Relaxed structures from a DFT study of an adlayer of Me-amd on Al/Co-terminated CoAl(110)

They can include metastable forms and reference structures, such as a clean host or a free molecule. Learned potentials proposed many of the starting structures, and made any amorphous part.

A slab (Al56C20Co56H45N10), relaxed in rev-vdW-DF2 with the first 56 atoms held:
187
Lattice="13.9062 0 0 -4.6354 11.472 0 0 0 27.5" pbc="T T F"
Al 0 0 6
Al 6.953 0 6
Co 4.635 0.819 6
Co 11.589 0.819 6
Al 2.318 1.639 6
Al 9.271 1.639 6
Co 0 2.458 6
Co 6.953 2.458 6
Al 4.635 3.278 6
Al 11.589 3.278 6
Co 2.318 4.097 6
Co 9.271 4.097 6
Al 0 4.917 6
Al 6.953 4.917 6
Co -2.318 5.736 6
Co 4.635 5.736 6
Al 2.318 6.555 6
Al 9.271 6.555 6
Co 0 7.375 6
Co 6.953 7.375 6
Al -2.318 8.194 6
Al 4.635 8.194 6
Co 2.318 9.014 6
Co 9.271 9.014 6
Al 0 9.833 6
Al 6.953 9.833 6
Co -2.318 10.653 6
Co 4.635 10.653 6
Al 3.477 0 8.007
Al 10.43 0 8.007
Co 1.159 0.819 8.007
Co 8.112 0.819 8.007
Al 5.794 1.639 8.007
Al 12.747 1.639 8.007
Co 3.477 2.458 8.007
Co 10.43 2.458 8.007
Al 1.159 3.278 8.007
Al 8.112 3.278 8.007
Co -1.159 4.097 8.007
Co 5.794 4.097 8.007
Al 3.477 4.917 8.007
Al 10.43 4.917 8.007
Co 1.159 5.736 8.007
Co 8.112 5.736 8.007
Al -1.159 6.555 8.007
Al 5.794 6.555 8.007
Co 3.477 7.375 8.007
Co 10.43 7.375 8.007
Al 1.159 8.194 8.007
Al 8.112 8.194 8.007
Co -1.159 9.014 8.007
Co 5.794 9.014 8.007
Al -3.477 9.833 8.007
Al 3.477 9.833 8.007
Co 1.159 10.653 8.007
Co 8.112 10.653 8.007
Al 13.893 0.011 10.042
Co 4.631 0.793 9.969
Co 11.582 0.825 9.994
Al 2.295 1.637 10.014
Al 9.26 1.645 10.048
Co 0.004 2.462 9.974
Co 6.959 2.466 10.03
Al 4.645 3.273 10.004
Al 11.586 3.296 10.003
Co 2.31 4.107 9.97
Co 9.258 4.086 10.03
Al 0.02 4.941 10.017
Co 4.65 5.735 9.984
Co -2.3 5.763 9.994
Al 9.254 6.536 10.029
Al 2.333 6.552 10.039
Co 6.969 7.362 9.983
Al -2.325 8.19 9.981
Al 4.633 8.194 10.017
Co 2.32 8.999 10.016
Co 9.248 9.019 9.985
Al -0.01 9.819 10.028
Al 6.96 9.843 10.026
Co -2.333 10.658 9.997
Co 4.621 10.671 9.982
Al 6.963 4.906 10.059
Co 0.019 7.381 10.055
Al 2.309 11.465 10.06
Co 3.448 2.473 11.9
Co -1.14 4.157 11.91
Co 10.397 7.404 11.905
Co 5.809 9.01 11.915
Al 3.397 0.081 12.02
Al 5.737 1.594 11.955
Al 12.735 1.692 11.97
Co 10.46 2.477 12.032
Al 1.15 3.304 11.998
Al 3.501 4.887 11.959
Al 10.456 4.939 11.979
Al 5.81 6.567 11.988
Al 8.099 8.167 12.045
Co -1.339 9.136 12.024
Al -3.555 9.867 11.98
Al 3.505 9.855 12.004
Co 1.011 10.619 12.033
Al 5.807 11.455 12.015
Co 1.085 0.846 12.131
Co 8.174 0.808 12.069
Co 5.796 4.09 12.063
Co 1.224 5.747 12.105
Al -1.087 6.616 12.104
Co 3.509 7.328 12.081
Al 1.266 8.163 12.07
Co 8.113 10.703 12.116
Al 8.092 3.218 12.213
Co 8.074 5.66 12.154
N 0.84 9.289 13.593
N -1.226 8.004 13.657
N 8.168 1.835 13.893
H 10.775 7.115 13.882
C -0.57 9.235 13.852
N 10.418 2.405 13.975
N 5.813 4.24 14.008
N 1.389 5.915 14.043
N 3.41 7.089 14.022
N 0.858 0.779 14.08
N 7.934 5.203 14.079
N 8.344 10.736 14.063
H 6.09 1.651 14.217
H 4.248 2.87 14.169
H 12.219 3.42 14.199
H 4.89 8.535 14.236
H 2.038 2.49 14.303
H -0.56 5.204 14.284
H 6.586 9.642 14.259
H 9.994 5.325 14.431
C -2.432 7.763 14.458
H 2.706 9.516 14.531
C 9.352 1.949 14.592
C 6.808 4.796 14.702
C 2.452 6.425 14.689
H -2.984 8.67 14.739
C 9.286 11.426 14.726
C 7.032 1.53 14.767
C 11.595 2.727 14.782
C 4.67 3.709 14.751
C 4.476 7.702 14.82
C 1.645 9.461 14.805
H -2.127 10.413 14.814
C 1.647 1.678 14.927
H 3.866 4.456 14.855
C 0.339 5.352 14.895
C 7.447 9.915 14.878
C -1.069 10.164 14.942
H -0.507 11.107 14.889
H 12.207 1.829 14.988
C 9.052 5.522 14.961
H 5.309 7.002 15.011
H 7.06 0.488 15.113
H 7.924 8.969 15.21
H 0.616 4.362 15.304
H 9.06 6.589 15.26
H 1.387 10.388 15.337
H 2.523 1.183 15.387
H -2.164 7.2 15.376
H 1.492 8.617 15.5
H 6.987 2.2 15.643
H 1.041 2.126 15.737
H 11.331 3.213 15.738
H 0.077 6.017 15.739
H 4.932 3.329 15.753
H 4.124 8.104 15.786
H 7.075 10.449 15.773
H 9.069 4.902 15.873
C 9.415 1.516 16.038
H -0.929 9.728 15.951
H 8.826 0.6 16.186
C 6.675 5.02 16.199
C 2.567 6.205 16.188
C -4.496 11.249 16.229
H 10.446 1.305 16.34
H 5.624 5.102 16.495
H 2.195 5.209 16.462
H 7.178 5.95 16.494
H 3.604 6.276 16.53
H 9.232 10.203 16.512
H 1.137 0.053 16.587
H 9.01 2.278 16.727
H 13.313 0.391 16.782
H 7.12 4.204 16.794
H 1.977 6.938 16.766

A slab (Al56C20Co56H45N10), relaxed in rev-vdW-DF2 with the first 56 atoms held:
187
Lattice="13.9062 0 0 -4.6354 11.472 0 0 0 27.5" pbc="T T F"
Al 0 0 6
Al 6.953 0 6
Co 4.635 0.819 6
Co 11.589 0.819 6
Al 2.318 1.639 6
Al 9.271 1.639 6
Co 0 2.458 6
Co 6.953 2.458 6
Al 4.635 3.278 6
Al 11.589 3.278 6
Co 2.318 4.097 6
Co 9.271 4.097 6
Al 0 4.917 6
Al 6.953 4.917 6
Co -2.318 5.736 6
Co 4.635 5.736 6
Al 2.318 6.555 6
Al 9.271 6.555 6
Co 0 7.375 6
Co 6.953 7.375 6
Al -2.318 8.194 6
Al 4.635 8.194 6
Co 2.318 9.014 6
Co 9.271 9.014 6
Al 0 9.833 6
Al 6.953 9.833 6
Co -2.318 10.653 6
Co 4.635 10.653 6
Al 3.477 0 8.007
Al 10.43 0 8.007
Co 1.159 0.819 8.007
Co 8.112 0.819 8.007
Al 5.794 1.639 8.007
Al 12.747 1.639 8.007
Co 3.477 2.458 8.007
Co 10.43 2.458 8.007
Al 1.159 3.278 8.007
Al 8.112 3.278 8.007
Co -1.159 4.097 8.007
Co 5.794 4.097 8.007
Al 3.477 4.917 8.007
Al 10.43 4.917 8.007
Co 1.159 5.736 8.007
Co 8.112 5.736 8.007
Al -1.159 6.555 8.007
Al 5.794 6.555 8.007
Co 3.477 7.375 8.007
Co 10.43 7.375 8.007
Al 1.159 8.194 8.007
Al 8.112 8.194 8.007
Co -1.159 9.014 8.007
Co 5.794 9.014 8.007
Al -3.477 9.833 8.007
Al 3.477 9.833 8.007
Co 1.159 10.653 8.007
Co 8.112 10.653 8.007
Al 6.966 0.014 10.015
Al 13.904 -0.001 10.045
Co 4.629 0.829 9.953
Co 11.582 0.814 9.989
Al 2.302 1.638 10.014
Al 9.264 1.641 10.046
Co 0.007 2.437 9.968
Co 6.955 2.472 9.994
Al 4.643 3.29 10.002
Al 11.567 3.269 9.999
Co 2.315 4.111 9.97
Co 9.26 4.106 10.005
Al 0.015 4.909 10.015
Al 6.953 4.931 10.05
Co -2.313 5.742 9.999
Co 4.636 5.748 9.995
Al 2.313 6.559 10.049
Co 6.965 7.369 9.994
Al -2.296 8.194 10.045
Al 4.616 8.2 10.026
Co 2.303 8.996 10.019
Co 9.276 9.008 10.009
Al 0.004 9.833 9.985
Al 6.967 9.836 10.023
Co -2.312 10.661 10.008
Co 4.618 10.666 9.98
Al 9.273 6.56 10.085
Co 0 7.357 10.06
Co 3.463 2.489 11.9
Co -1.175 4.033 11.883
Co 5.793 9.031 11.913
Co 1.144 10.691 11.878
Al 3.466 0.104 12.022
Al 5.775 1.642 11.957
Al 12.73 1.649 11.978
Al 1.15 3.279 11.984
Al 8.104 3.276 12.018
Al 3.498 4.902 11.985
Al 10.409 4.91 11.997
Al 5.766 6.608 12.001
Al 8.124 8.213 12.043
Al -3.501 9.886 12.01
Al 3.458 9.853 12.021
Al 5.785 11.449 11.98
Co 1.109 0.832 12.122
Co 8.138 0.86 12.125
Co 10.406 2.435 12.086
Co 5.795 4.105 12.072
Co 1.23 5.726 12.101
Al -1.121 6.4 12.057
Co 3.427 7.37 12.11
Co 10.505 7.484 12.052
Al 1.075 8.171 12.123
Co -1.19 9.232 12.066
Co 8.122 10.696 12.122
Co 8.037 5.685 12.162
N -2.046 7.149 13.58
N -0.145 8.655 13.685
C -1.53 8.459 13.85
N 10.352 2.234 14.028
N 5.831 4.175 14.013
N 1.492 5.779 14.046
N 0.931 0.715 14.07
N 8.268 1.182 14.059
H 4.444 2.621 14.143
N 7.609 5.681 14.083
N 3.308 7.246 14.053
N 8.222 10.941 14.067
H 12.1 3.355 14.157
H 4.913 8.572 14.163
H 6.284 0.578 14.307
H 2.379 2.191 14.278
H -0.147 4.506 14.265
H 9.187 7.011 14.313
H 6.271 10.217 14.272
H 1.55 9.689 14.351
H 11.242 5.386 14.546
C 13.88 0.039 14.725
C 9.344 1.67 14.702
C 6.647 4.979 14.705
C 2.421 6.486 14.712
C 0.51 9.529 14.668
C 11.462 2.762 14.825
C 4.838 3.425 14.781
C -2.287 6.383 14.81
H 0.034 10.517 14.778
C 7.184 0.714 14.918
C 1.925 1.403 14.89
C 0.707 4.848 14.859
C 8.417 6.547 14.936
C 4.255 8.029 14.854
H -3.312 9.027 14.897
H -2.06 10.282 14.891
C 7.157 10.378 14.9
C -2.228 9.204 14.968
H 1.302 3.959 15.134
H 3.976 4.059 15.072
H 2.755 0.739 15.215
H 12.092 1.958 15.251
H 7.431 9.391 15.321
H -1.351 6.269 15.379
H 7.819 7.363 15.387
H 2.779 11.204 15.378
H 10.884 6.866 15.466
H 4.899 7.394 15.49
H 3.749 8.777 15.498
H 11.123 3.417 15.648
H 6.947 1.425 15.729
H 5.255 2.962 15.692
H 0.518 9.023 15.653
H 6.874 11.043 15.734
H 1.49 1.867 15.792
H 0.327 5.295 15.793
H 8.908 5.986 15.752
H -1.883 8.872 15.966
C 9.404 1.572 16.214
C 6.472 5.091 16.208
C 2.446 6.409 16.226
C -4.577 11.363 16.234
H 5.417 5.007 16.494
H 8.945 0.642 16.571
H 10.434 1.596 16.582
H 2.528 5.366 16.569
H 6.847 6.041 16.598
H 8.889 10.413 16.56
H -3.537 11.379 16.576
H 8.864 2.409 16.692
H 7.018 4.285 16.731
H 1.512 6.811 16.652
H 3.275 6.97 16.663
H 13.43 0.7 16.762

A slab (Al56C20Co56H45N10), relaxed in rev-vdW-DF2 with the first 56 atoms held:
187
Lattice="13.9062 0 0 -4.6354 11.472 0 0 0 27.5" pbc="T T F"
Al 0 0 6
Al 6.953 0 6
Co 4.635 0.819 6
Co 11.589 0.819 6
Al 2.318 1.639 6
Al 9.271 1.639 6
Co 0 2.458 6
Co 6.953 2.458 6
Al 4.635 3.278 6
Al 11.589 3.278 6
Co 2.318 4.097 6
Co 9.271 4.097 6
Al 0 4.917 6
Al 6.953 4.917 6
Co -2.318 5.736 6
Co 4.635 5.736 6
Al 2.318 6.555 6
Al 9.271 6.555 6
Co 0 7.375 6
Co 6.953 7.375 6
Al -2.318 8.194 6
Al 4.635 8.194 6
Co 2.318 9.014 6
Co 9.271 9.014 6
Al 0 9.833 6
Al 6.953 9.833 6
Co -2.318 10.653 6
Co 4.635 10.653 6
Al 3.477 0 8.007
Al 10.43 0 8.007
Co 1.159 0.819 8.007
Co 8.112 0.819 8.007
Al 5.794 1.639 8.007
Al 12.747 1.639 8.007
Co 3.477 2.458 8.007
Co 10.43 2.458 8.007
Al 1.159 3.278 8.007
Al 8.112 3.278 8.007
Co -1.159 4.097 8.007
Co 5.794 4.097 8.007
Al 3.477 4.917 8.007
Al 10.43 4.917 8.007
Co 1.159 5.736 8.007
Co 8.112 5.736 8.007
Al -1.159 6.555 8.007
Al 5.794 6.555 8.007
Co 3.477 7.375 8.007
Co 10.43 7.375 8.007
Al 1.159 8.194 8.007
Al 8.112 8.194 8.007
Co -1.159 9.014 8.007
Co 5.794 9.014 8.007
Al -3.477 9.833 8.007
Al 3.477 9.833 8.007
Co 1.159 10.653 8.007
Co 8.112 10.653 8.007
Al 6.967 0.014 10.016
Co 4.629 0.829 9.954
Co 11.582 0.814 9.988
Al 2.303 1.637 10.014
Al 9.263 1.641 10.045
Co 0.006 2.437 9.966
Co 6.955 2.472 9.995
Al 4.643 3.291 10.003
Al 11.568 3.27 9.999
Co 2.316 4.111 9.971
Co 9.26 4.106 10.004
Al 0.015 4.909 10.016
Al 6.953 4.93 10.049
Co -2.311 5.743 10
Co 4.634 5.748 9.995
Co 6.966 7.369 9.993
Al -2.296 8.194 10.045
Al 4.616 8.201 10.025
Co 2.304 8.996 10.02
Co 9.277 9.008 10.009
Al 0.005 9.834 9.985
Al 6.967 9.835 10.022
Co -2.312 10.661 10.008
Co 4.618 10.666 9.981
Al 9.268 11.47 10.044
Al 2.311 6.559 10.052
Al 9.274 6.56 10.084
Co -0.001 7.356 10.062
Co 3.462 2.491 11.901
Co -1.173 4.031 11.885
Co 5.795 9.027 11.914
Co 1.145 10.692 11.879
Al 3.465 0.107 12.024
Al 5.775 1.644 11.96
Al 12.729 1.647 11.976
Al 1.149 3.275 11.973
Al 8.105 3.276 12.018
Al 3.497 4.905 11.99
Al 10.41 4.911 11.993
Al 5.768 6.606 11.994
Al 8.126 8.211 12.042
Al -3.502 9.886 12.01
Al 3.46 9.853 12.028
Al 5.785 11.449 11.979
Co 1.106 0.83 12.122
Co 8.142 0.861 12.129
Co 10.41 2.437 12.081
Co 5.795 4.106 12.074
Co 1.228 5.721 12.113
Al -1.115 6.397 12.065
Co 3.427 7.372 12.109
Co 10.507 7.484 12.052
Al 1.074 8.173 12.12
Co -1.189 9.235 12.063
Co 8.12 10.693 12.118
Co 8.039 5.684 12.159
N -2.043 7.158 13.58
N -0.143 8.665 13.685
C -1.529 8.469 13.849
N 10.361 2.254 14.024
N 5.823 4.195 14.017
N 3.308 7.257 14.047
N 0.912 0.722 14.068
N 8.274 1.207 14.061
H 4.401 2.672 14.133
H 12.099 3.398 14.149
N 1.522 5.746 14.062
N 7.618 5.68 14.077
N 8.211 10.935 14.063
H 5.103 8.31 14.201
H 6.283 0.626 14.317
H 2.339 2.219 14.281
H 0.218 4.12 14.276
H 9.219 6.983 14.311
H 1.546 9.719 14.338
H 6.265 10.193 14.263
H 11.27 5.389 14.549
C 13.863 0.042 14.722
C 9.353 1.694 14.701
C 6.648 4.993 14.704
C 2.395 6.535 14.714
C 0.507 9.554 14.659
C 11.474 2.784 14.815
C 4.818 3.456 14.782
C -2.267 6.389 14.81
H 0.025 10.54 14.758
C 7.186 0.755 14.925
C 1.892 1.427 14.892
C 0.835 4.767 14.91
C 8.436 6.536 14.931
C 4.263 8.025 14.851
H -3.311 9.031 14.897
H -2.067 10.294 14.885
C 7.146 10.368 14.894
C -2.229 9.216 14.966
H 3.975 4.105 15.093
H 2.727 0.774 15.224
H 12.119 1.981 15.22
H 3.825 8.966 15.246
H 7.428 9.387 15.325
H -1.322 6.284 15.368
H 7.849 7.366 15.373
H 2.77 11.246 15.39
H 1.556 4.136 15.46
H 10.909 6.864 15.478
H 0.518 9.06 15.649
H 6.959 1.474 15.731
H 5.234 2.964 15.679
H 11.137 3.421 15.652
H 0.165 5.223 15.658
H 4.666 7.444 15.699
H 6.853 11.037 15.722
H 1.444 1.889 15.788
H 8.909 5.973 15.756
H -1.881 8.888 15.964
C 9.419 1.597 16.213
C 6.495 5.133 16.206
C 2.338 6.612 16.227
C 9.311 11.367 16.231
H 5.489 4.864 16.542
H 6.689 6.161 16.533
H 8.947 0.674 16.573
H 10.452 1.603 16.574
H 1.309 6.499 16.588
H 2.716 7.571 16.595
H 8.876 10.415 16.557
H -3.557 11.392 16.576
H 8.896 2.442 16.694
H 7.211 4.485 16.741
H 2.936 5.814 16.704
H 13.404 0.701 16.758

A slab (Al56C24Co56H54N12), relaxed in rev-vdW-DF2 with the first 56 atoms held:
202
Lattice="13.9062 0 0 -4.6354 11.472 0 0 0 27.5" pbc="T T F"
Al 0 0 6
Al 6.953 0 6
Co 4.635 0.819 6
Co 11.589 0.819 6
Al 2.318 1.639 6
Al 9.271 1.639 6
Co 0 2.458 6
Co 6.953 2.458 6
Al 4.635 3.278 6
Al 11.589 3.278 6
Co 2.318 4.097 6
Co 9.271 4.097 6
Al 0 4.917 6
Al 6.953 4.917 6
Co -2.318 5.736 6
Co 4.635 5.736 6
Al 2.318 6.555 6
Al 9.271 6.555 6
Co 0 7.375 6
Co 6.953 7.375 6
Al -2.318 8.194 6
Al 4.635 8.194 6
Co 2.318 9.014 6
Co 9.271 9.014 6
Al 0 9.833 6
Al 6.953 9.833 6
Co -2.318 10.653 6
Co 4.635 10.653 6
Al 3.477 0 8.007
Al 10.43 0 8.007
Co 1.159 0.819 8.007
Co 8.112 0.819 8.007
Al 5.794 1.639 8.007
Al 12.747 1.639 8.007
Co 3.477 2.458 8.007
Co 10.43 2.458 8.007
Al 1.159 3.278 8.007
Al 8.112 3.278 8.007
Co -1.159 4.097 8.007
Co 5.794 4.097 8.007
Al 3.477 4.917 8.007
Al 10.43 4.917 8.007
Co 1.159 5.736 8.007
Co 8.112 5.736 8.007
Al -1.159 6.555 8.007
Al 5.794 6.555 8.007
Co 3.477 7.375 8.007
Co 10.43 7.375 8.007
Al 1.159 8.194 8.007
Al 8.112 8.194 8.007
Co -1.159 9.014 8.007
Co 5.794 9.014 8.007
Al -3.477 9.833 8.007
Al 3.477 9.833 8.007
Co 1.159 10.653 8.007
Co 8.112 10.653 8.007
Co 4.619 0.798 10.034
Co 11.572 0.798 10.034
Al 2.343 1.644 10.023
Al 9.296 1.644 10.023
Co -0.013 2.469 9.973
Co 6.94 2.469 9.973
Co 2.326 4.078 9.964
Co 9.279 4.078 9.964
Al -0.026 4.91 10.013
Al 6.927 4.91 10.013
Co -2.289 5.734 10.006
Co 4.664 5.734 10.006
Al 2.309 6.557 9.96
Al 9.262 6.557 9.96
Co -0.012 7.367 10.039
Co 6.941 7.367 10.039
Al -2.309 8.2 9.979
Al 4.644 8.2 9.979
Co 2.311 9.01 10.019
Co 9.265 9.01 10.019
Al 0.018 9.839 10.04
Al 6.971 9.839 10.04
Co -2.298 10.677 10.015
Co 4.655 10.677 10.015
Al 2.318 11.457 9.998
Al 9.271 11.457 9.999
Al 4.633 3.276 10.066
Al 11.586 3.276 10.066
Co 3.462 7.366 11.837
Co 10.415 7.366 11.837
Co 1.149 0.859 11.873
Co 8.102 0.859 11.873
Co 1.171 5.715 11.851
Co 8.124 5.715 11.851
Co -1.192 9.025 11.899
Co 5.761 9.025 11.899
Al 5.766 1.651 11.965
Al 12.719 1.651 11.965
Al 1.149 3.292 11.979
Al 8.102 3.292 11.979
Al 3.481 4.929 11.951
Al 10.434 4.929 11.951
Al -3.437 9.829 12.044
Al 3.516 9.829 12.044
Co 1.239 10.682 12.037
Co 8.192 10.682 12.037
Co 3.407 2.478 12.126
Co 10.361 2.478 12.126
Co -1.111 4.103 12.133
Co 5.842 4.103 12.133
Al 1.113 8.192 12.134
Al 8.066 8.192 12.133
Al -1.212 6.566 12.296
Al 5.742 6.566 12.296
Al -1.107 11.468 12.369
Al 5.846 11.468 12.37
H 0.66 0.782 13.858
H 7.613 0.783 13.858
N 2.131 10.322 13.861
N 9.084 10.322 13.861
H 1.274 6.042 14.031
H 8.227 6.042 14.031
N 1.605 8.094 14.031
N 8.558 8.094 14.031
N 3.18 2.533 14.108
N 10.133 2.534 14.108
N -1.023 4.15 14.111
N 5.93 4.15 14.111
N 3.55 0.269 14.319
N 10.503 0.269 14.319
H 5.676 2.089 14.281
H 12.629 2.089 14.281
H 3.384 4.617 14.264
H 10.337 4.617 14.263
N -1.401 6.413 14.253
N 5.552 6.413 14.253
H -2.086 8.354 14.389
H 4.867 8.354 14.388
H -0.414 9.806 14.527
H 6.539 9.807 14.528
C 0.329 0.009 14.585
C 7.282 0.009 14.585
C 2.028 9.206 14.619
C 8.981 9.206 14.619
C 1.644 6.823 14.729
C 8.597 6.823 14.728
C -0.796 2.909 14.829
C 6.157 2.909 14.829
C 2.898 3.787 14.794
C 9.851 3.787 14.794
H 1.816 4.016 14.821
H 8.769 4.016 14.821
C 3.258 1.451 14.877
C 10.21 1.451 14.877
H 0.28 2.671 14.91
H 7.233 2.671 14.91
C -1.156 5.242 14.856
C 5.797 5.243 14.856
H 2.668 6.54 15.02
H 9.621 6.54 15.02
C -1.717 7.566 15.066
C 5.236 7.566 15.066
H 6.499 0.463 15.215
H 13.452 0.463 15.216
C -0.785 10.613 15.172
C 6.168 10.614 15.172
H -3.44 11.234 15.211
H 3.513 11.234 15.211
H 0.999 6.809 15.623
H 7.952 6.808 15.623
H -0.839 7.97 15.606
H 6.114 7.971 15.605
H -1.668 10.224 15.716
H 5.285 10.224 15.716
H 5.725 2.898 15.843
H 12.678 2.898 15.843
H 3.28 3.812 15.828
H 10.233 3.813 15.828
H -2.501 7.352 15.813
H 4.452 7.353 15.813
H -0.014 10.848 15.928
H 6.939 10.849 15.929
C 2.375 9.232 16.088
C 9.328 9.232 16.088
H -3.496 9.344 16.253
H 3.458 9.345 16.252
C 3.006 1.53 16.372
C 9.958 1.53 16.372
C -1.015 5.182 16.366
C 5.938 5.182 16.366
H 2.133 2.159 16.594
H 9.086 2.161 16.593
H 2.057 8.309 16.584
H 9.009 8.309 16.584
H 1.887 10.08 16.589
H 8.839 10.08 16.589
H -0.145 4.575 16.656
H 6.808 4.576 16.656
H 2.818 0.538 16.797
H 9.77 0.539 16.797
H -1.902 4.733 16.845
H 5.051 4.733 16.845
H -0.884 6.18 16.795
H 6.069 6.181 16.795
H 3.868 1.96 16.912
H 10.82 1.96 16.912

A slab (Al56C24Co56H54N12), relaxed in rev-vdW-DF2 with the first 56 atoms held:
202
Lattice="13.9062 0 0 -4.6354 11.472 0 0 0 27.5" pbc="T T F"
Al 0 0 6
Al 6.953 0 6
Co 4.635 0.819 6
Co 11.589 0.819 6
Al 2.318 1.639 6
Al 9.271 1.639 6
Co 0 2.458 6
Co 6.953 2.458 6
Al 4.635 3.278 6
Al 11.589 3.278 6
Co 2.318 4.097 6
Co 9.271 4.097 6
Al 0 4.917 6
Al 6.953 4.917 6
Co -2.318 5.736 6
Co 4.635 5.736 6
Al 2.318 6.555 6
Al 9.271 6.555 6
Co 0 7.375 6
Co 6.953 7.375 6
Al -2.318 8.194 6
Al 4.635 8.194 6
Co 2.318 9.014 6
Co 9.271 9.014 6
Al 0 9.833 6
Al 6.953 9.833 6
Co -2.318 10.653 6
Co 4.635 10.653 6
Al 3.477 0 8.007
Al 10.43 0 8.007
Co 1.159 0.819 8.007
Co 8.112 0.819 8.007
Al 5.794 1.639 8.007
Al 12.747 1.639 8.007
Co 3.477 2.458 8.007
Co 10.43 2.458 8.007
Al 1.159 3.278 8.007
Al 8.112 3.278 8.007
Co -1.159 4.097 8.007
Co 5.794 4.097 8.007
Al 3.477 4.917 8.007
Al 10.43 4.917 8.007
Co 1.159 5.736 8.007
Co 8.112 5.736 8.007
Al -1.159 6.555 8.007
Al 5.794 6.555 8.007
Co 3.477 7.375 8.007
Co 10.43 7.375 8.007
Al 1.159 8.194 8.007
Al 8.112 8.194 8.007
Co -1.159 9.014 8.007
Co 5.794 9.014 8.007
Al -3.477 9.833 8.007
Al 3.477 9.833 8.007
Co 1.159 10.653 8.007
Co 8.112 10.653 8.007
Co 4.634 0.788 9.994
Co 11.587 0.788 9.995
Al 2.311 1.624 10.029
Al 9.264 1.623 10.028
Co 0.04 2.455 9.992
Co 6.992 2.456 9.99
Al 4.629 3.271 9.961
Al 11.584 3.271 9.96
Co 2.32 4.098 10.043
Co 9.273 4.098 10.041
Al 0.005 4.916 9.96
Al 6.957 4.916 9.96
Co 4.599 5.735 9.997
Co 11.553 5.736 9.996
Al 2.331 6.563 10.013
Al 9.284 6.564 10.013
Co -0.018 7.397 9.961
Co 6.935 7.397 9.962
Co 2.32 9.024 10.003
Co 9.273 9.023 10.004
Al -0.006 9.837 10.045
Al 6.948 9.837 10.046
Co -2.302 10.652 10.038
Co 4.651 10.653 10.037
Al 0.021 0 10.058
Al 6.974 0.001 10.058
Al -2.334 8.191 10.065
Al 4.619 8.192 10.064
Co -1.162 4.096 11.824
Co 5.785 4.098 11.826
Co 8.07 5.765 11.849
Al 5.834 1.647 11.908
Al 12.79 1.645 11.909
Co 3.525 2.436 11.865
Co 10.479 2.43 11.864
Co 1.119 5.758 11.851
Al -1.182 6.531 11.936
Al 5.766 6.532 11.935
Al 1.145 8.171 11.982
Al 8.098 8.173 11.984
Al -3.465 9.826 12.032
Al 3.488 9.831 12.03
Co 1.167 10.61 12.029
Co 8.12 10.607 12.031
Al 8.112 3.287 12.145
Co -1.122 8.972 12.087
Co 5.828 8.974 12.085
Co 1.24 0.822 12.165
Co 8.192 0.826 12.168
Al 1.159 3.285 12.166
Al 3.492 4.901 12.215
Al 10.446 4.899 12.191
Co 3.387 7.359 12.151
Co 10.34 7.354 12.156
Al -1.106 11.466 12.176
Al 5.849 11.465 12.179
N 0.005 11.081 13.902
N 6.972 11.072 13.904
H 0.785 5.409 14.049
H 7.756 5.441 14.009
N -0.719 8.884 14.033
N 6.225 8.882 14.03
N 1.239 1.078 14.14
N 8.178 1.109 14.14
H 5.165 1.634 14.075
H 12.189 1.611 14.085
H 10.495 2.842 14.114
N 0.784 3.333 14.084
N 7.725 3.363 14.056
N 10.571 4.908 14.136
N 3.193 7.206 14.135
N 10.157 7.17 14.138
H 3.527 2.88 14.179
N 3.605 4.943 14.166
H -1.285 6.874 14.248
H 5.662 6.87 14.236
H 2.41 9.139 14.311
H 9.354 9.09 14.341
H -2.637 10.619 14.402
H 4.323 10.664 14.426
C -0.215 9.942 14.636
C 6.733 9.935 14.636
C 11.983 0.744 14.73
C 5.002 0.761 14.724
C 7.485 4.63 14.718
C 0.928 2.202 14.787
C 7.86 2.24 14.772
C 10.742 3.653 14.83
C 0.534 4.592 14.758
C 10.394 6.045 14.814
C 3.42 6.089 14.827
C -0.782 7.657 14.824
C 6.153 7.654 14.82
C 3.779 3.7 14.88
C 2.874 8.371 14.946
H -0.527 4.733 15.034
H 6.423 4.787 14.981
C 9.828 8.32 14.965
C -3.113 11.406 14.993
C 3.837 11.452 15.008
H 0.228 7.291 15.075
H 7.161 7.293 15.088
H 4.82 3.534 15.215
H 11.782 3.481 15.166
H 5.921 0.595 15.294
H 12.882 0.551 15.322
H 4.194 1.041 15.425
H 11.167 1.049 15.411
H -3.187 8.777 15.433
H 3.77 8.823 15.409
H -4.027 10.97 15.437
H 2.929 11.009 15.457
H 8.094 4.76 15.628
H 10.076 3.544 15.701
H 1.151 4.725 15.662
H 5.571 7.78 15.746
H 2.203 0.195 15.826
H 9.149 0.259 15.838
H 3.118 3.607 15.757
H -1.349 7.786 15.76
H 2.162 8.132 15.755
H 9.12 8.062 15.773
C 0.086 9.961 16.117
C 7.022 9.952 16.12
C 0.73 2.229 16.289
C 7.636 2.288 16.271
C 10.5 6.027 16.327
C 3.509 6.094 16.341
H 1.101 10.333 16.314
H 8.059 10.259 16.321
H 6.858 3.025 16.515
H -0.008 2.994 16.565
H 11.212 5.255 16.65
H -0.001 8.976 16.58
H 6.867 8.981 16.594
H -0.606 10.643 16.639
H 6.375 10.686 16.628
H 0.381 1.268 16.683
H 7.325 1.321 16.682
H 4.216 5.327 16.685
H 10.837 6.988 16.73
H 3.841 7.06 16.735
H 1.669 2.471 16.817
H 8.552 2.59 16.81
H 9.53 5.798 16.803
H 2.533 5.873 16.807
